Relaxed structures: GaSe on SiH

In the stack, the two sheets are strained by up to about 3% to share a cell.

The stack (Ga14H14Se14Si14), relaxed in r2SCAN+rVV10:
56
Lattice="10.0648 0 0 -5.0324 8.7164 0 0 0 25.2133" pbc="T T F"
H -0.001 0.001 6.987
H 6.47 1.246 6.989
H 2.875 2.491 6.989
H -0.72 3.737 6.988
H 5.751 4.979 6.988
H 2.156 6.224 6.988
H -1.435 7.472 6.988
Si -0.001 0 8.478
Si 6.469 1.245 8.481
Si 2.874 2.491 8.48
Si -0.72 3.736 8.48
Si 5.752 4.98 8.479
Si 2.157 6.225 8.479
Si -1.437 7.472 8.479
Si 4.312 0.832 9.23
Si 0.717 2.075 9.226
Si 7.19 3.319 9.231
Si 3.596 4.566 9.229
Si 0 5.811 9.23
Si -3.593 7.057 9.22
Si 2.875 8.299 9.226
H 4.312 0.834 10.722
H 0.712 2.077 10.717
H 7.19 3.32 10.724
H 3.597 4.563 10.722
H 0.001 5.812 10.724
H -3.59 7.059 10.709
H 2.874 8.295 10.717
Se 8.22 0.593 13.479
Se 1.755 1.828 13.478
Se 5.341 3.073 13.467
Se -1.128 4.319 13.467
Se 2.464 5.57 13.468
Se 6.056 6.807 13.489
Se -0.409 8.053 13.47
Ga 0.311 0.171 14.617
Ga 3.906 1.414 14.615
Ga 7.499 2.663 14.615
Ga 1.027 3.908 14.611
Ga 4.619 5.145 14.614
Ga -1.844 6.396 14.614
Ga 1.749 7.641 14.613
Ga 0.313 0.172 17.054
Ga 3.906 1.412 17.054
Ga 7.499 2.661 17.055
Ga 1.029 3.907 17.053
Ga 4.622 5.149 17.054
Ga -1.849 6.398 17.054
Ga 1.749 7.641 17.053
Se 8.219 0.586 18.194
Se 1.749 1.831 18.194
Se 5.342 3.075 18.194
Se -1.127 4.321 18.194
Se 2.466 5.566 18.194
Se 6.06 6.812 18.193
Se -0.408 8.055 18.194
